Relaxed surfaces of BPt3 (Cm)

Miller indices refer to the conventional cell with roughly a = 4.8 Å, b = 8.4 Å, c = 5.4 Å, beta = 107.5°. A slab's termination, or an adsorbate's site, needn't be the most stable one. Unless it was free, the lattice is the bulk crystal's, which may come from another functional.

A (001) slab (4 B and 12 Pt atoms), relaxed in PBE with the first 8 atoms held:
16
Lattice="4.8858 0 0 -2.4302 4.2385 0 0 0 22.4776" pbc="T T F"
Pt 4.062 1.423 5.806
Pt 1.619 2.795 5.824
Pt -0.786 4.232 5.806
B 2.447 1.397 7.261
B -0.005 2.817 7.261
Pt 4.069 1.404 8.736
Pt -0.806 4.228 8.736
Pt 1.641 2.833 8.769
Pt 3.287 0.068 11.211
Pt 0.85 1.468 11.213
Pt -1.576 2.885 11.211
B 1.624 0.03 12.703
B -0.782 1.423 12.703
Pt 3.247 0.023 14.142
Pt -1.595 2.828 14.142
Pt 0.812 1.402 14.159

A (001) slab with H added as an adsorbate (12 B, 1 H and 36 Pt atoms), relaxed in PBE with the first 24 atoms held:
49
Lattice="-7.316 4.2385 0 -0.0253 -8.477 0 0 0 22.4776" pbc="T T F"
Pt -1.623 -5.656 5.84
Pt -4.1 -4.221 5.84
Pt -6.533 -2.843 5.82
Pt -1.647 -2.843 5.82
Pt -4.053 -1.418 5.84
Pt -6.53 0.017 5.84
Pt -1.644 0.017 5.84
Pt -4.077 1.396 5.82
Pt -6.483 2.821 5.84
B -0.808 -7.062 7.28
B -5.724 -4.214 7.28
B -0.839 -4.214 7.28
B -3.239 -2.823 7.28
B -3.269 0.025 7.28
B -5.669 1.415 7.28
Pt -1.617 -5.599 8.765
Pt -4.053 -4.188 8.765
Pt -6.49 -2.768 8.769
Pt -1.604 -2.768 8.769
Pt -4.047 -1.361 8.765
Pt -6.483 0.051 8.765
Pt -1.598 0.051 8.765
Pt -4.034 1.47 8.769
Pt -6.477 2.878 8.765
Pt -0.823 -7.075 11.227
Pt -3.248 -5.669 11.215
Pt -5.678 -4.251 11.23
Pt -0.807 -4.267 11.232
Pt -3.259 -2.824 11.23
Pt -5.692 -1.431 11.237
Pt -0.806 -1.435 11.214
Pt -3.222 -0.015 11.257
Pt -5.68 1.397 11.321
B -4.832 -5.647 12.702
B -4.843 -2.891 12.735
B -0.039 -2.901 12.706
B -7.314 -1.488 12.732
B -2.429 -1.471 12.735
B -2.371 1.339 12.739
Pt -5.621 1.286 14.14
Pt -0.786 -7.143 14.193
Pt -3.212 -5.742 14.164
Pt -5.643 -4.331 14.173
Pt -0.779 -4.335 14.176
Pt -3.224 -2.892 14.19
Pt -5.664 -1.531 14.179
Pt -0.772 -1.517 14.159
Pt -3.175 -0.092 14.197
H -5.63 1.261 15.718

A (001) slab with H added as an adsorbate (12 B, 1 H and 36 Pt atoms), relaxed in PBE with the first 24 atoms held:
49
Lattice="-7.316 4.2385 0 -0.0253 -8.477 0 0 0 22.4776" pbc="T T F"
Pt -0.849 -7.054 5.806
Pt -3.292 -5.682 5.824
Pt -5.697 -4.245 5.806
Pt -0.811 -4.245 5.806
Pt -3.279 -2.816 5.806
Pt -5.722 -1.444 5.824
Pt -0.836 -1.444 5.824
Pt -3.242 -0.007 5.806
Pt -5.709 1.423 5.806
B -0.031 -5.66 7.261
B -4.894 -2.842 7.261
B -0.009 -2.842 7.261
B -2.461 -1.421 7.261
B -2.439 1.397 7.261
B -4.891 2.817 7.261
Pt -0.842 -7.073 8.736
Pt -5.717 -4.249 8.736
Pt -0.831 -4.249 8.736
Pt -3.273 -2.835 8.736
Pt -3.262 -0.011 8.736
Pt -5.703 1.404 8.736
Pt -3.27 -5.644 8.769
Pt -5.7 -1.406 8.769
Pt -0.815 -1.406 8.769
Pt -1.65 -5.577 11.226
Pt -6.558 -2.768 11.204
Pt -1.649 -2.768 11.203
Pt -4.069 -1.338 11.207
Pt -6.532 0.074 11.21
Pt -1.656 0.089 11.204
Pt -4.092 1.474 11.232
Pt -6.522 2.879 11.204
Pt -4.123 -4.16 11.294
B -0.825 -7.09 12.721
B -5.801 -4.248 12.689
B -0.825 -4.245 12.72
B -3.211 -2.789 12.69
B -3.271 -0.001 12.721
B -5.685 1.366 12.727
Pt -4.046 -4.332 14.113
Pt -4.044 -1.474 14.145
Pt -6.49 2.761 14.142
Pt -1.599 -5.714 14.158
Pt -6.509 -2.894 14.158
Pt -1.611 -2.876 14.158
Pt -6.51 -0.046 14.163
Pt -1.629 -0.035 14.152
Pt -4.062 1.332 14.18
H -4.032 -4.384 15.69

A (001) slab with H added as an adsorbate (12 B, 1 H and 36 Pt atoms), relaxed in PBE with the first 24 atoms held:
49
Lattice="-7.316 4.2385 0 -0.0253 -8.477 0 0 0 22.4776" pbc="T T F"
Pt -1.623 -5.656 5.84
Pt -4.1 -4.221 5.84
Pt -6.533 -2.843 5.82
Pt -1.647 -2.843 5.82
Pt -4.053 -1.418 5.84
Pt -6.53 0.017 5.84
Pt -1.644 0.017 5.84
Pt -4.077 1.396 5.82
Pt -6.483 2.821 5.84
B -0.808 -7.062 7.28
B -5.724 -4.214 7.28
B -0.839 -4.214 7.28
B -3.239 -2.823 7.28
B -3.269 0.025 7.28
B -5.669 1.415 7.28
Pt -1.617 -5.599 8.765
Pt -4.053 -4.188 8.765
Pt -6.49 -2.768 8.769
Pt -1.604 -2.768 8.769
Pt -4.047 -1.361 8.765
Pt -6.483 0.051 8.765
Pt -1.598 0.051 8.765
Pt -4.034 1.47 8.769
Pt -6.477 2.878 8.765
Pt -3.28 -5.661 11.224
Pt -0.813 -4.247 11.237
Pt -3.28 -2.818 11.237
Pt -5.711 -1.424 11.225
Pt -3.245 -0.007 11.241
Pt -5.708 1.42 11.241
Pt -0.848 -7.06 11.266
Pt -5.703 -4.247 11.266
Pt -0.824 -1.423 11.253
B -0.028 -5.656 12.732
B -4.893 -2.837 12.732
B -2.477 -1.42 12.731
B -7.316 1.384 12.731
B -2.443 1.388 12.733
B -4.897 2.81 12.733
Pt -0.878 -7.014 14.242
Pt -3.291 -5.681 14.168
Pt -5.648 -4.25 14.242
Pt -0.822 -4.253 14.181
Pt -3.28 -2.829 14.181
Pt -0.864 -1.492 14.221
Pt -5.713 -1.428 14.17
Pt -3.267 -0.013 14.182
Pt -5.702 1.398 14.182
H -0.01 -0.018 14.975
